Relaxed structures from a DFT study of these cases:
- tricarbonyl(trimethylenemethane)ruthenium adsorbed on a full inhibitor layer of hexafluoroacetylacetone (enol) (bound by Hhfac → C5HO2F6* + ½ H2; 2.8 per nm²) on bare TiN(100)
- the reaction Ru(tmm)(CO)3 → Ru(tmm)(CO)2* + CO* (Ru(tmm)(CO)3 = tricarbonyl(trimethylenemethane)ruthenium) at a full inhibitor layer of hexafluoroacetylacetone (enol) (bound by Hhfac → C5HO2F6* + ½ H2; 2.8 per nm²) on bare TiN(100)
- the reaction [C5HF6O2]* + Ru(tmm)(CO)3 → [C5HF6O2]Ru(tmm)(CO)2* + CO (Ru(tmm)(CO)3 = tricarbonyl(trimethylenemethane)ruthenium) at a full inhibitor layer of hexafluoroacetylacetone (enol) (bound by Hhfac → C5HO2F6* + ½ H2; 2.8 per nm²) on bare TiN(100)
- tricarbonyl(trimethylenemethane)ruthenium adsorbed on a full inhibitor layer of hexafluoroacetylacetone (enol) (bound by Hhfac → C5HO2F6* + ½ H2; 2.8 per nm²), less one molecule per cell, on bare TiN(100)
- the reaction Ru(tmm)(CO)3 → Ru(tmm)(CO)2* + CO* (Ru(tmm)(CO)3 = tricarbonyl(trimethylenemethane)ruthenium) at a full inhibitor layer of hexafluoroacetylacetone (enol) (bound by Hhfac → C5HO2F6* + ½ H2; 2.8 per nm²), less one molecule per cell, on bare TiN(100)
- the reaction [C5HF6O2]* + Ru(tmm)(CO)3 → [C5HF6O2]Ru(tmm)(CO)2* + CO (Ru(tmm)(CO)3 = tricarbonyl(trimethylenemethane)ruthenium) at a full inhibitor layer of hexafluoroacetylacetone (enol) (bound by Hhfac → C5HO2F6* + ½ H2; 2.8 per nm²), less one molecule per cell, on bare TiN(100)

They can include metastable forms and reference structures, such as a clean host or a free molecule. Learned potentials proposed many of the starting structures, and made any amorphous part.

A slab (C27F24H10N80O11RuTi80, net moment 1.1 μB), relaxed in r2SCAN+rVV10 with the first 80 atoms held:
233
Lattice="13.3585 0 0 0 13.3585 0 0 0 27.5" pbc="T T F"
N 0 0 6
N 6.679 0 6
Ti 4.676 0.668 6
Ti 11.355 0.668 6
N 2.672 1.336 6
N 9.351 1.336 6
Ti 0.668 2.004 6
Ti 7.347 2.004 6
N 5.343 2.672 6
N 12.023 2.672 6
Ti 3.34 3.34 6
Ti 10.019 3.34 6
N 1.336 4.008 6
N 8.015 4.008 6
Ti 6.011 4.676 6
Ti 12.691 4.676 6
N 4.008 5.343 6
N 10.687 5.343 6
Ti 2.004 6.011 6
Ti 8.683 6.011 6
N 0 6.679 6
N 6.679 6.679 6
Ti 4.676 7.347 6
Ti 11.355 7.347 6
N 2.672 8.015 6
N 9.351 8.015 6
Ti 0.668 8.683 6
Ti 7.347 8.683 6
N 5.343 9.351 6
N 12.023 9.351 6
Ti 3.34 10.019 6
Ti 10.019 10.019 6
N 1.336 10.687 6
N 8.015 10.687 6
Ti 6.011 11.355 6
Ti 12.691 11.355 6
N 4.008 12.023 6
N 10.687 12.023 6
Ti 2.004 12.691 6
Ti 8.683 12.691 6
Ti 0 0 8.112
Ti 6.679 0 8.112
N 4.676 0.668 8.112
N 11.355 0.668 8.112
Ti 2.672 1.336 8.112
Ti 9.351 1.336 8.112
N 0.668 2.004 8.112
N 7.347 2.004 8.112
Ti 5.343 2.672 8.112
Ti 12.023 2.672 8.112
N 3.34 3.34 8.112
N 10.019 3.34 8.112
Ti 1.336 4.008 8.112
Ti 8.015 4.008 8.112
N 6.011 4.676 8.112
N 12.691 4.676 8.112
Ti 4.008 5.343 8.112
Ti 10.687 5.343 8.112
N 2.004 6.011 8.112
N 8.683 6.011 8.112
Ti 0 6.679 8.112
Ti 6.679 6.679 8.112
N 4.676 7.347 8.112
N 11.355 7.347 8.112
Ti 2.672 8.015 8.112
Ti 9.351 8.015 8.112
N 0.668 8.683 8.112
N 7.347 8.683 8.112
Ti 5.343 9.351 8.112
Ti 12.023 9.351 8.112
N 3.34 10.019 8.112
N 10.019 10.019 8.112
Ti 1.336 10.687 8.112
Ti 8.015 10.687 8.112
N 6.011 11.355 8.112
N 12.691 11.355 8.112
Ti 4.008 12.023 8.112
Ti 10.687 12.023 8.112
N 2.004 12.691 8.112
N 8.683 12.691 8.112
Ti 4.67 0.652 10.214
Ti 11.332 0.69 10.212
N 2.67 1.329 10.24
Ti 0.665 1.999 10.222
Ti 7.372 2.022 10.212
N 5.345 2.668 10.238
N 12.016 2.674 10.248
Ti 3.332 3.343 10.221
Ti 9.994 3.33 10.232
N 1.334 4.009 10.239
Ti 6.035 4.668 10.209
Ti 12.69 4.666 10.236
N 4.014 5.349 10.241
N 10.688 5.339 10.25
Ti 2 6.024 10.214
Ti 8.69 6.011 10.233
N 6.677 6.684 10.248
Ti 4.661 7.379 10.223
Ti 11.347 7.358 10.228
Ti 0.704 8.687 10.231
Ti 7.362 8.695 10.232
N 12.027 9.351 10.249
Ti 3.337 10.028 10.235
Ti 9.987 10.003 10.219
Ti 6.004 11.323 10.227
Ti 12.71 11.348 10.221
N 10.688 12.019 10.244
Ti 2.022 12.664 10.221
Ti 8.677 12.688 10.223
N 6.676 13.357 10.245
N 13.357 13.356 10.241
N 9.348 1.335 10.262
N 8.018 4.015 10.266
N 13.355 6.683 10.253
N 2.674 8.019 10.268
N 9.351 8.009 10.265
N 5.345 9.349 10.268
N 1.338 10.686 10.271
N 8.01 10.69 10.261
N 4.014 12.019 10.262
Ti 6.682 0.006 12.229
Ti 2.671 1.344 12.236
Ti 5.329 2.679 12.223
Ti 1.339 3.99 12.238
Ti 3.999 5.341 12.226
Ti 10.686 5.348 12.243
Ti 6.682 6.667 12.236
Ti 12.03 9.351 12.23
Ti 10.681 12.033 12.223
Ti 0.001 13.356 12.228
N 4.678 0.692 12.326
N 11.363 0.656 12.316
N 7.32 1.987 12.306
Ti 12.036 2.664 12.282
N 10.029 3.36 12.314
N 5.991 4.679 12.328
N 2.009 5.993 12.316
N 8.685 6.01 12.328
Ti 0.008 6.651 12.277
N 4.686 7.32 12.326
N 11.375 7.338 12.347
N 0.645 8.682 12.314
N 7.35 8.665 12.306
N 3.34 10.026 12.281
N 10.043 10.03 12.309
N 6.02 11.367 12.295
N 12.669 11.364 12.335
N 1.993 12.717 12.323
N 8.683 12.698 12.322
Ti 9.337 1.331 12.432
N 0.673 1.996 12.354
N 3.34 3.341 12.376
N 12.693 4.667 12.364
Ti 2.684 8.018 12.44
Ti 9.351 8.019 12.447
Ti 5.345 9.348 12.439
Ti 8.008 10.682 12.427
Ti 4.021 12.036 12.428
Ti 7.997 3.991 12.475
Ti 1.352 10.704 12.472
O 9.373 1.55 14.328
O 2.473 8.093 14.339
O 8.07 10.694 14.348
O 4.134 12.041 14.345
O 7.91 3.97 14.371
O 9.378 8.11 14.37
O 5.255 9.341 14.362
O 1.295 10.725 14.371
F 12.16 2.473 14.621
F 0.187 6.275 14.654
F 11.59 0.466 15.274
C 9.927 2.142 15.331
C 1.666 7.983 15.339
F 2.138 5.654 15.413
O 1.81 2.618 15.541
C 0.897 10.304 15.524
C 11.343 1.738 15.551
C 8.324 3.949 15.591
C 1.206 6.59 15.604
C 9.499 8.429 15.594
C 4.99 9.498 15.591
C 8.381 10.629 15.577
C 4.349 11.875 15.586
F 4.688 0.848 15.748
F 5.032 7.136 15.72
F 12.096 11.208 15.726
F 7.242 12.705 15.735
F 10.438 6.261 15.848
F 7.623 6.165 15.927
C 1.026 9.018 16.012
C 9.376 3.184 16.069
F 0.407 12.542 16.102
C 9.035 9.581 16.218
C 4.655 10.687 16.232
C 13.356 11.273 16.249
C 10.348 7.47 16.421
C 8.097 11.894 16.381
C 4.191 13.144 16.406
C 7.588 4.927 16.472
F 11.615 7.949 16.514
C 5.1 8.248 16.462
F 2.886 0.048 16.642
F 6.285 4.593 16.58
F 9.236 12.598 16.575
F 11.845 2.031 16.739
C 1.675 2.835 16.662
F 0.638 6.401 16.783
H 0.511 8.778 16.93
H 9.811 3.44 17.025
F 6.261 8.223 17.145
H 9.221 9.683 17.279
H 4.645 10.684 17.313
F 4.113 8.2 17.372
F 13.242 11.021 17.559
F 7.588 11.632 17.594
F 4.803 13.071 17.596
F 8.094 5.007 17.706
F 9.898 7.314 17.669
O 12.059 4.632 18.201
C 13.079 4.117 18.286
H 0.869 0.429 18.486
Ru 1.397 3.229 18.511
C 2.506 4.788 18.556
O 3.196 5.699 18.601
H 3.232 1.058 18.836
C 0.586 1.238 19.148
H 12.906 1.265 19.453
C 2.895 1.86 19.475
C 1.574 1.801 20.016
H 3.661 2.386 20.031
C 1.163 2.972 20.725
H 0.138 3.045 21.065
H 1.898 3.512 21.308

A slab (C27F24H10N80O11RuTi80, net moment 1 μB), relaxed in r2SCAN+rVV10 with the first 80 atoms held:
233
Lattice="13.3585 0 0 0 13.3585 0 0 0 27.5" pbc="T T F"
N 0 0 6
N 6.679 0 6
Ti 4.676 0.668 6
Ti 11.355 0.668 6
N 2.672 1.336 6
N 9.351 1.336 6
Ti 0.668 2.004 6
Ti 7.347 2.004 6
N 5.343 2.672 6
N 12.023 2.672 6
Ti 3.34 3.34 6
Ti 10.019 3.34 6
N 1.336 4.008 6
N 8.015 4.008 6
Ti 6.011 4.676 6
Ti 12.691 4.676 6
N 4.008 5.343 6
N 10.687 5.343 6
Ti 2.004 6.011 6
Ti 8.683 6.011 6
N 0 6.679 6
N 6.679 6.679 6
Ti 4.676 7.347 6
Ti 11.355 7.347 6
N 2.672 8.015 6
N 9.351 8.015 6
Ti 0.668 8.683 6
Ti 7.347 8.683 6
N 5.343 9.351 6
N 12.023 9.351 6
Ti 3.34 10.019 6
Ti 10.019 10.019 6
N 1.336 10.687 6
N 8.015 10.687 6
Ti 6.011 11.355 6
Ti 12.691 11.355 6
N 4.008 12.023 6
N 10.687 12.023 6
Ti 2.004 12.691 6
Ti 8.683 12.691 6
Ti 0 0 8.112
Ti 6.679 0 8.112
N 4.676 0.668 8.112
N 11.355 0.668 8.112
Ti 2.672 1.336 8.112
Ti 9.351 1.336 8.112
N 0.668 2.004 8.112
N 7.347 2.004 8.112
Ti 5.343 2.672 8.112
Ti 12.023 2.672 8.112
N 3.34 3.34 8.112
N 10.019 3.34 8.112
Ti 1.336 4.008 8.112
Ti 8.015 4.008 8.112
N 6.011 4.676 8.112
N 12.691 4.676 8.112
Ti 4.008 5.343 8.112
Ti 10.687 5.343 8.112
N 2.004 6.011 8.112
N 8.683 6.011 8.112
Ti 0 6.679 8.112
Ti 6.679 6.679 8.112
N 4.676 7.347 8.112
N 11.355 7.347 8.112
Ti 2.672 8.015 8.112
Ti 9.351 8.015 8.112
N 0.668 8.683 8.112
N 7.347 8.683 8.112
Ti 5.343 9.351 8.112
Ti 12.023 9.351 8.112
N 3.34 10.019 8.112
N 10.019 10.019 8.112
Ti 1.336 10.687 8.112
Ti 8.015 10.687 8.112
N 6.011 11.355 8.112
N 12.691 11.355 8.112
Ti 4.008 12.023 8.112
Ti 10.687 12.023 8.112
N 2.004 12.691 8.112
N 8.683 12.691 8.112
Ti 11.337 0.692 10.21
N 2.676 1.326 10.224
Ti 0.696 1.998 10.249
Ti 7.357 2.014 10.237
N 12.019 2.674 10.238
Ti 3.322 3.312 10.246
Ti 9.98 3.332 10.224
N 1.333 4.009 10.24
Ti 6.028 4.654 10.218
Ti 12.69 4.66 10.222
N 4.009 5.341 10.236
N 10.684 5.34 10.239
Ti 1.999 6.016 10.211
Ti 8.677 6.001 10.21
N 6.67 6.682 10.243
N 13.352 6.685 10.241
Ti 4.656 7.379 10.208
Ti 11.34 7.364 10.202
N 9.346 8.007 10.245
Ti 0.703 8.695 10.22
Ti 7.36 8.706 10.22
N 12.024 9.356 10.24
Ti 3.33 10.034 10.237
Ti 9.984 10.013 10.205
Ti 12.715 11.349 10.22
N 10.69 12.023 10.241
Ti 8.669 12.685 10.235
N 0.004 0.001 10.25
N 6.673 -0.001 10.265
Ti 4.66 0.662 10.275
N 9.345 1.333 10.263
N 5.339 2.663 10.26
N 8.009 4.009 10.27
N 2.671 8.02 10.254
N 5.345 9.353 10.261
N 1.341 10.693 10.267
N 8.012 10.691 10.285
Ti 6.014 11.334 10.253
N 4.02 12.021 10.297
Ti 2.034 12.688 10.261
Ti 3.989 5.349 12.214
Ti 10.689 5.348 12.229
Ti 6.669 6.664 12.231
Ti 13.35 6.684 12.231
Ti 12.021 9.36 12.226
Ti 10.691 12.041 12.219
Ti 13.348 13.347 12.237
Ti 6.691 0.001 12.296
N 11.366 0.661 12.314
N 0.637 2.014 12.343
N 7.333 2 12.322
Ti 5.336 2.706 12.299
Ti 12.039 2.672 12.267
N 10.025 3.376 12.299
Ti 1.31 4.031 12.283
N 5.994 4.695 12.32
N 12.67 4.695 12.337
N 1.994 6.007 12.308
N 8.67 6.009 12.298
N 4.676 7.31 12.284
N 11.371 7.344 12.279
N 0.643 8.678 12.307
N 7.365 8.668 12.308
N 3.331 10.019 12.285
N 10.049 10.012 12.272
N 6.058 11.338 12.327
N 1.986 12.675 12.346
N 8.7 12.686 12.338
N 4.7 0.667 12.354
Ti 2.658 1.332 12.351
Ti 9.351 1.351 12.423
N 3.328 3.364 12.354
Ti 2.651 8.003 12.413
Ti 9.323 7.974 12.386
Ti 5.327 9.322 12.412
N 12.667 11.364 12.35
Ti 8.006 4.014 12.501
Ti 1.334 10.687 12.46
Ti 8.063 10.657 12.547
Ti 4.024 12.002 12.512
O 9.468 1.641 14.298
O 9.507 7.833 14.285
O 2.614 8.001 14.331
O 5.304 9.126 14.294
O 7.906 4.054 14.431
O 8.531 10.597 14.441
O 1.324 10.668 14.413
O 4.369 11.804 14.41
C 2.441 1.005 14.455
O 1.1 4.316 14.545
F 6.724 0.119 14.61
F 12.197 2.628 14.569
O 5.13 3.139 14.622
F 12.72 7.506 14.872
F 11.14 6.034 15.141
C 10.441 8.295 15.054
F 6.818 7.299 15.179
F 11.747 0.624 15.287
C 9.998 2.222 15.311
C 9.519 10.587 15.296
C 4.258 3.038 15.379
C 1.673 3.706 15.356
C 5.803 9.394 15.439
C 5.26 11.763 15.351
O 2.2 0.607 15.516
C 11.432 1.888 15.53
C 11.495 7.291 15.481
C 10.478 9.591 15.536
C 2.51 8.174 15.582
C 1.436 10.396 15.648
F 4.947 0.695 15.707
C 8.275 3.906 15.654
C 5.857 13.089 15.664
F 3.656 6.117 15.814
F 9.08 12.86 15.777
C 5.822 10.661 15.985
F 0.106 12.324 15.994
C 9.379 3.184 16.091
C 6.528 8.242 16.102
C 2.015 9.284 16.244
F 6.266 4.981 16.325
H 11.238 9.827 16.27
C 9.5 11.709 16.311
C 2.771 6.932 16.41
Ru 2.765 2.703 16.466
F 1.609 6.239 16.54
C 0.797 11.377 16.626
F 11.932 2.249 16.703
C 7.502 4.663 16.719
F 7.675 8.628 16.677
F 11.751 7.309 16.79
F 6.584 13.157 16.766
H 6.434 10.836 16.857
F 10.706 11.934 16.863
H 9.768 3.387 17.081
F 8.132 5.802 17.079
F 5.791 7.652 17.061
H 1.993 9.242 17.325
F 8.663 11.424 17.342
F 1.717 11.982 17.412
F 13.305 10.747 17.465
F 3.2 7.19 17.651
F 7.382 3.926 17.847
H 3.592 0.631 18.227
C 3.802 1.696 18.218
C 1.436 2.248 18.228
C 3.089 3.974 18.163
H 4.113 4.319 18.249
H 1.148 1.203 18.254
H 4.836 1.995 18.328
H 2.325 4.729 18.287
H 0.648 2.976 18.366
C 2.774 2.614 18.549

A slab (C27F24H10N80O11RuTi80, net moment 1.2 μB), relaxed in r2SCAN+rVV10 with the first 80 atoms held:
233
Lattice="13.3585 0 0 0 13.3585 0 0 0 27.5" pbc="T T F"
N 0 0 6
N 6.679 0 6
Ti 4.676 0.668 6
Ti 11.355 0.668 6
N 2.672 1.336 6
N 9.351 1.336 6
Ti 0.668 2.004 6
Ti 7.347 2.004 6
N 5.343 2.672 6
N 12.023 2.672 6
Ti 3.34 3.34 6
Ti 10.019 3.34 6
N 1.336 4.008 6
N 8.015 4.008 6
Ti 6.011 4.676 6
Ti 12.691 4.676 6
N 4.008 5.343 6
N 10.687 5.343 6
Ti 2.004 6.011 6
Ti 8.683 6.011 6
N 0 6.679 6
N 6.679 6.679 6
Ti 4.676 7.347 6
Ti 11.355 7.347 6
N 2.672 8.015 6
N 9.351 8.015 6
Ti 0.668 8.683 6
Ti 7.347 8.683 6
N 5.343 9.351 6
N 12.023 9.351 6
Ti 3.34 10.019 6
Ti 10.019 10.019 6
N 1.336 10.687 6
N 8.015 10.687 6
Ti 6.011 11.355 6
Ti 12.691 11.355 6
N 4.008 12.023 6
N 10.687 12.023 6
Ti 2.004 12.691 6
Ti 8.683 12.691 6
Ti 0 0 8.112
Ti 6.679 0 8.112
N 4.676 0.668 8.112
N 11.355 0.668 8.112
Ti 2.672 1.336 8.112
Ti 9.351 1.336 8.112
N 0.668 2.004 8.112
N 7.347 2.004 8.112
Ti 5.343 2.672 8.112
Ti 12.023 2.672 8.112
N 3.34 3.34 8.112
N 10.019 3.34 8.112
Ti 1.336 4.008 8.112
Ti 8.015 4.008 8.112
N 6.011 4.676 8.112
N 12.691 4.676 8.112
Ti 4.008 5.343 8.112
Ti 10.687 5.343 8.112
N 2.004 6.011 8.112
N 8.683 6.011 8.112
Ti 0 6.679 8.112
Ti 6.679 6.679 8.112
N 4.676 7.347 8.112
N 11.355 7.347 8.112
Ti 2.672 8.015 8.112
Ti 9.351 8.015 8.112
N 0.668 8.683 8.112
N 7.347 8.683 8.112
Ti 5.343 9.351 8.112
Ti 12.023 9.351 8.112
N 3.34 10.019 8.112
N 10.019 10.019 8.112
Ti 1.336 10.687 8.112
Ti 8.015 10.687 8.112
N 6.011 11.355 8.112
N 12.691 11.355 8.112
Ti 4.008 12.023 8.112
Ti 10.687 12.023 8.112
N 2.004 12.691 8.112
N 8.683 12.691 8.112
Ti 4.658 0.665 10.249
Ti 11.338 0.693 10.215
N 2.675 1.328 10.219
Ti 0.692 2.001 10.239
Ti 7.365 2.027 10.229
N 12.018 2.674 10.243
Ti 3.329 3.321 10.245
Ti 9.983 3.331 10.228
Ti 6.031 4.651 10.222
Ti 12.696 4.657 10.237
N 4.014 5.341 10.241
N 10.689 5.34 10.245
Ti 2.003 6.01 10.216
Ti 8.685 6.006 10.228
N 6.674 6.68 10.246
N 13.355 6.682 10.243
Ti 4.658 7.376 10.21
Ti 11.337 7.367 10.212
Ti 0.701 8.695 10.221
Ti 7.368 8.698 10.213
N 5.34 9.348 10.249
N 12.026 9.354 10.25
Ti 3.325 10.037 10.228
Ti 9.991 10.006 10.218
Ti 5.996 11.331 10.222
Ti 12.711 11.344 10.229
N 10.69 12.019 10.245
Ti 2.032 12.679 10.245
Ti 8.678 12.686 10.227
N 0.001 13.357 10.242
N 6.674 0.002 10.253
N 9.347 1.334 10.262
N 5.343 2.663 10.257
N 1.338 4.008 10.251
N 8.014 4.015 10.274
N 2.673 8.017 10.257
N 9.349 8.01 10.265
N 1.336 10.69 10.27
N 8.009 10.694 10.266
N 4.014 12.023 10.28
Ti 6.681 0.003 12.24
Ti 3.995 5.345 12.224
Ti 10.692 5.351 12.233
Ti 0.004 6.663 12.226
Ti 6.678 6.668 12.234
Ti 10.678 12.029 12.225
Ti 13.345 13.345 12.237
N 11.365 0.655 12.314
Ti 2.681 1.334 12.301
N 0.639 2.016 12.296
N 7.337 1.99 12.324
Ti 5.347 2.689 12.306
Ti 12.033 2.668 12.276
N 10.028 3.369 12.309
Ti 1.328 4.013 12.311
N 5.999 4.689 12.333
N 2.002 6 12.33
N 8.685 6.024 12.338
N 4.685 7.307 12.287
N 11.367 7.337 12.306
N 0.656 8.673 12.298
N 7.351 8.663 12.283
Ti 12.041 9.348 12.256
N 3.331 10.029 12.271
N 10.036 10.034 12.3
N 6.015 11.362 12.293
N 12.67 11.359 12.349
N 1.991 12.666 12.295
N 8.687 12.693 12.324
N 4.69 0.667 12.357
Ti 9.34 1.339 12.429
N 3.344 3.349 12.363
N 12.682 4.686 12.378
Ti 2.665 8.015 12.423
Ti 5.328 9.334 12.387
Ti 8.013 4.011 12.506
Ti 9.335 8.008 12.452
Ti 1.34 10.696 12.491
Ti 7.991 10.67 12.462
Ti 4.029 12.007 12.537
C 1.808 0.881 14.224
O 5.297 9.324 14.243
O 9.453 1.583 14.314
O 2.639 8.088 14.309
O 9.443 8.208 14.346
O 7.945 4.052 14.431
O 1.294 10.704 14.429
O 8.05 10.727 14.364
O 4.14 11.924 14.459
F 12.204 2.478 14.585
O 5.338 2.776 14.59
O 1.414 3.914 14.631
F 12.406 8.702 14.673
O 0.96 0.469 14.875
F 6.347 7.284 15.249
F 11.655 0.497 15.34
C 9.99 2.163 15.328
C 10.12 8.829 15.262
F 11.465 6.874 15.397
C 8.804 10.907 15.401
C 4.571 2.803 15.466
C 2.016 3.365 15.47
C 5.356 9.388 15.509
F 7.794 13.033 15.535
C 11.408 1.777 15.56
C 2.467 8.207 15.567
C 11.441 8.197 15.578
C 8.327 3.915 15.652
C 1.285 10.371 15.666
C 4.384 11.634 15.695
F 3.656 6.177 15.802
C 9.833 10.071 15.815
F 12.676 11.623 15.944
C 9.404 3.157 16.093
C 6.146 8.265 16.153
C 1.856 9.25 16.241
C 4.919 10.477 16.244
F 3.222 0.26 16.336
F 1.542 6.187 16.293
C 2.683 6.933 16.337
C 8.434 12.098 16.255
F 6.307 4.907 16.387
F 5.374 0.223 16.574
F 7.353 8.685 16.569
H 10.445 10.404 16.642
C 0.429 11.235 16.589
C 4.286 12.798 16.645
F 11.926 2.136 16.724
Ru 3.19 2.632 16.713
C 7.608 4.762 16.683
F 8.146 5.995 16.78
F 11.923 8.469 16.783
F 9.511 12.678 16.819
F 1.056 12.344 17.027
H 9.805 3.356 17.078
F 5.54 7.733 17.226
H 1.748 9.136 17.309
H 5.052 10.446 17.316
F 7.609 11.756 17.274
F 2.954 7.144 17.63
F 0.04 10.575 17.694
F 7.678 4.216 17.914
F 4.123 12.438 17.921
C 3.293 4.275 18.084
H 4.242 4.795 18.066
H 2.408 4.893 18.067
C 4.375 2.229 18.636
C 1.94 2.37 18.559
H 5.336 2.727 18.631
H 1.042 2.973 18.571
H 1.823 1.32 18.807
C 3.2 3.004 18.764
H 4.364 1.185 18.92

A slab (C20F24H4N80O8Ti80, net moment 1.2 μB), relaxed in r2SCAN+rVV10 with the first 80 atoms held:
216
Lattice="13.3585 0 0 0 13.3585 0 0 0 25" pbc="T T F"
N 0 0 6
N 6.679 0 6
Ti 4.676 0.668 6
Ti 11.355 0.668 6
N 2.672 1.336 6
N 9.351 1.336 6
Ti 0.668 2.004 6
Ti 7.347 2.004 6
N 5.343 2.672 6
N 12.023 2.672 6
Ti 3.34 3.34 6
Ti 10.019 3.34 6
N 1.336 4.008 6
N 8.015 4.008 6
Ti 6.011 4.676 6
Ti 12.691 4.676 6
N 4.008 5.343 6
N 10.687 5.343 6
Ti 2.004 6.011 6
Ti 8.683 6.011 6
N 0 6.679 6
N 6.679 6.679 6
Ti 4.676 7.347 6
Ti 11.355 7.347 6
N 2.672 8.015 6
N 9.351 8.015 6
Ti 0.668 8.683 6
Ti 7.347 8.683 6
N 5.343 9.351 6
N 12.023 9.351 6
Ti 3.34 10.019 6
Ti 10.019 10.019 6
N 1.336 10.687 6
N 8.015 10.687 6
Ti 6.011 11.355 6
Ti 12.691 11.355 6
N 4.008 12.023 6
N 10.687 12.023 6
Ti 2.004 12.691 6
Ti 8.683 12.691 6
Ti 0 0 8.112
Ti 6.679 0 8.112
N 4.676 0.668 8.112
N 11.355 0.668 8.112
Ti 2.672 1.336 8.112
Ti 9.351 1.336 8.112
N 0.668 2.004 8.112
N 7.347 2.004 8.112
Ti 5.343 2.672 8.112
Ti 12.023 2.672 8.112
N 3.34 3.34 8.112
N 10.019 3.34 8.112
Ti 1.336 4.008 8.112
Ti 8.015 4.008 8.112
N 6.011 4.676 8.112
N 12.691 4.676 8.112
Ti 4.008 5.343 8.112
Ti 10.687 5.343 8.112
N 2.004 6.011 8.112
N 8.683 6.011 8.112
Ti 0 6.679 8.112
Ti 6.679 6.679 8.112
N 4.676 7.347 8.112
N 11.355 7.347 8.112
Ti 2.672 8.015 8.112
Ti 9.351 8.015 8.112
N 0.668 8.683 8.112
N 7.347 8.683 8.112
Ti 5.343 9.351 8.112
Ti 12.023 9.351 8.112
N 3.34 10.019 8.112
N 10.019 10.019 8.112
Ti 1.336 10.687 8.112
Ti 8.015 10.687 8.112
N 6.011 11.355 8.112
N 12.691 11.355 8.112
Ti 4.008 12.023 8.112
Ti 10.687 12.023 8.112
N 2.004 12.691 8.112
N 8.683 12.691 8.112
Ti 4.674 0.653 10.215
Ti 11.332 0.693 10.213
N 2.671 1.329 10.239
Ti 0.666 1.999 10.219
Ti 7.376 2.024 10.217
N 5.347 2.667 10.241
N 12.016 2.672 10.245
Ti 3.335 3.343 10.22
Ti 9.994 3.327 10.232
N 1.335 4.009 10.238
Ti 6.034 4.667 10.214
Ti 12.686 4.658 10.233
N 4.016 5.349 10.242
N 10.688 5.34 10.248
Ti 2.008 6.022 10.209
Ti 8.688 6.007 10.232
N 6.675 6.684 10.25
N 13.354 6.682 10.244
Ti 4.659 7.378 10.225
Ti 11.338 7.369 10.217
Ti 0.7 8.696 10.223
Ti 7.359 8.697 10.225
Ti 3.335 10.025 10.233
Ti 9.991 10.003 10.221
Ti 5.999 11.323 10.223
Ti 12.703 11.34 10.228
N 10.688 12.019 10.246
Ti 2.019 12.661 10.217
Ti 8.676 12.686 10.229
N 6.678 13.357 10.247
N 13.357 13.354 10.243
N 9.349 1.333 10.269
N 8.018 4.015 10.271
N 2.674 8.017 10.262
N 9.346 8.011 10.27
N 5.34 9.347 10.27
N 12.025 9.352 10.253
N 1.338 10.688 10.267
N 8.01 10.691 10.264
N 4.011 12.019 10.263
Ti 6.685 0.005 12.233
Ti 2.674 1.341 12.232
Ti 5.333 2.678 12.226
Ti 1.336 3.999 12.232
Ti 3.997 5.341 12.23
Ti 10.69 5.345 12.238
Ti 0.008 6.658 12.227
Ti 6.68 6.669 12.237
Ti 10.681 12.029 12.226
Ti 0.004 13.352 12.228
N 4.679 0.692 12.331
N 11.37 0.654 12.312
N 7.329 1.989 12.323
Ti 12.045 2.665 12.281
N 10.033 3.361 12.314
N 5.994 4.677 12.338
N 2.001 5.989 12.328
N 8.685 6.018 12.337
N 4.688 7.316 12.326
N 11.366 7.333 12.317
N 0.652 8.669 12.294
N 7.34 8.663 12.303
Ti 12.038 9.343 12.268
N 3.335 10.021 12.273
N 10.035 10.039 12.298
N 6.014 11.367 12.285
N 12.671 11.363 12.349
N 1.987 12.719 12.317
N 8.686 12.697 12.326
Ti 9.344 1.335 12.444
N 0.679 1.996 12.351
N 3.339 3.339 12.379
N 12.695 4.678 12.382
Ti 2.67 8.01 12.434
Ti 4.009 12.04 12.428
Ti 7.999 3.995 12.488
Ti 9.34 8.015 12.46
Ti 5.319 9.349 12.456
Ti 1.347 10.691 12.458
Ti 7.982 10.675 12.454
O 9.478 1.547 14.341
O 2.552 8.048 14.331
O 9.43 8.29 14.342
O 4.065 12.059 14.336
O 7.983 4.004 14.389
O 5.237 9.452 14.355
O 1.358 10.636 14.364
O 7.992 10.741 14.352
F 12.283 2.438 14.582
F 12.288 8.839 14.65
F 11.719 0.458 15.323
C 10.059 2.157 15.317
C 10.031 8.894 15.312
F 11.449 6.997 15.469
C 2.16 8.072 15.546
C 8.634 10.906 15.455
F 7.509 12.978 15.518
C 11.472 1.741 15.552
C 8.521 4.046 15.563
C 11.379 8.322 15.615
C 5.093 9.631 15.607
C 1.286 10.365 15.611
C 4.192 11.919 15.592
F 3.212 0.719 15.701
F 1.011 6.036 15.665
F 8.089 6.333 15.814
F 5.545 7.331 15.753
F 3.163 5.937 15.852
C 9.652 10.085 15.921
C 9.567 3.259 16.009
F 0.926 12.663 16.031
C 2.101 6.691 16.172
C 1.631 9.164 16.221
C 4.634 10.776 16.247
F 12.579 11.348 16.18
C 8.215 12.116 16.27
C 7.959 5.142 16.433
C 0.556 11.427 16.41
C 3.942 13.19 16.402
C 5.573 8.466 16.46
F 5.106 0.441 16.701
F 11.987 2.087 16.718
F 6.646 4.953 16.663
F 11.891 8.649 16.792
H 10.201 10.405 16.796
F 9.28 12.777 16.764
H 10.048 3.536 16.937
F 6.84 8.659 16.877
H 1.419 9.053 17.275
H 4.636 10.782 17.329
F 7.445 11.783 17.325
F 1.975 6.704 17.498
F 8.573 5.235 17.621
F 4.819 8.29 17.56
F 3.315 12.946 17.56
F 0.738 11.317 17.729
